Relaxed point defects in Sb2SiTe4 (R-3m)

Each is one defect in a periodic cell, named by the atoms that it adds and removes. Nearby atoms may have rearranged, and its site needn't be the most stable one. Unless it was free, the lattice is the bulk crystal's, which may come from another functional.

Sb in place of one Si atom (Sb33Si15Te64, charge +1), relaxed in r2SCAN+rVV10:
112
Lattice="8.4397 -4.8726 -13.7574 0 9.7453 -13.7574 8.4397 4.8726 13.7574" pbc="T T T"
Te 8.43 4.873 -22.059
Te 8.461 2.466 -19.273
Te 6.376 6.073 -19.274
Te 10.54 6.07 -19.276
Sb 8.465 0.038 -17.512
Sb 6.354 3.642 -17.478
Sb 10.578 3.643 -17.473
Sb 4.286 7.272 -17.511
Sb 8.464 7.299 -17.476
Sb 12.643 7.275 -17.514
Te 8.438 -2.327 -15.445
Te 6.326 1.229 -15.393
Te 10.551 1.225 -15.393
Te 4.228 4.864 -15.393
Te 8.438 4.871 -15.396
Te 12.653 4.865 -15.393
Te 2.209 8.469 -15.447
Te 6.339 8.522 -15.393
Te 10.537 8.523 -15.394
Te 14.677 8.473 -15.443
Si 4.221 2.435 -13.76
Si 8.44 2.443 -13.765
Si 6.336 6.086 -13.765
Si 10.543 6.087 -13.766
Te 8.439 0.008 -12.137
Te 6.332 3.655 -12.135
Te 10.55 3.656 -12.135
Te 4.227 7.305 -12.136
Te 8.44 7.308 -12.135
Te 12.653 7.307 -12.137
Sb 8.418 -2.412 -10.056
Sb 6.31 1.237 -10.068
Sb 10.521 1.236 -10.068
Sb 4.207 4.88 -10.069
Sb 8.416 4.882 -10.069
Sb 12.628 4.883 -10.068
Sb 2.101 8.53 -10.058
Sb 6.313 8.53 -10.069
Sb 10.521 8.529 -10.067
Sb 14.734 8.528 -10.056
Te 6.319 -1.209 -8.285
Te 10.531 -1.208 -8.28
Te 4.211 2.441 -8.291
Te 8.425 2.442 -8.295
Te 12.639 2.443 -8.293
Te 2.104 6.092 -8.286
Te 6.32 6.09 -8.296
Te 10.531 6.089 -8.295
Te 14.747 6.09 -8.283
Te 4.209 9.739 -8.284
Te 8.423 9.74 -8.29
Te 12.639 9.74 -8.285
Te 4.243 0.005 -5.476
Te 8.458 0.004 -5.472
Te 12.67 0.009 -5.478
Te 2.136 3.652 -5.479
Te 6.349 3.656 -5.467
Te 10.563 3.655 -5.467
Te 14.776 3.652 -5.477
Te 4.245 7.304 -5.47
Te 8.456 7.304 -5.469
Te 12.671 7.303 -5.473
Te 6.352 10.951 -5.481
Te 10.562 10.951 -5.479
Sb 2.147 1.214 -3.702
Sb 6.362 1.214 -3.694
Sb 10.567 1.214 -3.695
Sb 14.781 1.215 -3.7
Sb 4.253 4.865 -3.694
Sb 8.466 4.863 -3.693
Sb 12.675 4.866 -3.695
Sb 6.358 8.507 -3.695
Sb 10.572 8.506 -3.696
Sb 8.463 12.158 -3.705
Te 4.229 2.439 -1.624
Te 8.441 2.437 -1.625
Te 12.65 2.44 -1.625
Te 6.333 6.089 -1.625
Te 10.549 6.089 -1.626
Te 8.441 9.735 -1.624
Sb 0.002 -0.002 -0.005
Si 4.276 0.002 -0.001
Si 8.439 -0.001 -0.003
Si 12.602 0.001 0.001
Si 2.138 3.701 0.001
Si 6.339 3.659 0.004
Si 10.543 3.66 0.005
Si 14.739 3.7 -0.002
Si 4.221 7.309 -0.002
Si 8.441 7.3 0.004
Si 6.307 10.917 -0.002
Si 10.578 10.912 -0.002
Te 6.343 1.222 1.632
Te 10.541 1.221 1.631
Te 4.228 4.879 1.632
Te 8.441 4.873 1.636
Te 12.652 4.881 1.633
Te 6.329 8.519 1.632
Te 10.555 8.516 1.632
Te 2.204 1.271 1.682
Te 14.674 1.274 1.685
Te 8.442 12.073 1.685
Sb 8.417 2.444 3.715
Sb 12.594 2.471 3.749
Sb 6.304 6.103 3.712
Sb 10.527 6.101 3.715
Sb 4.238 2.471 3.752
Sb 8.417 9.704 3.751
Te 6.342 3.675 5.514
Te 10.505 3.671 5.514
Te 8.421 7.276 5.513
Te 8.451 4.872 8.299
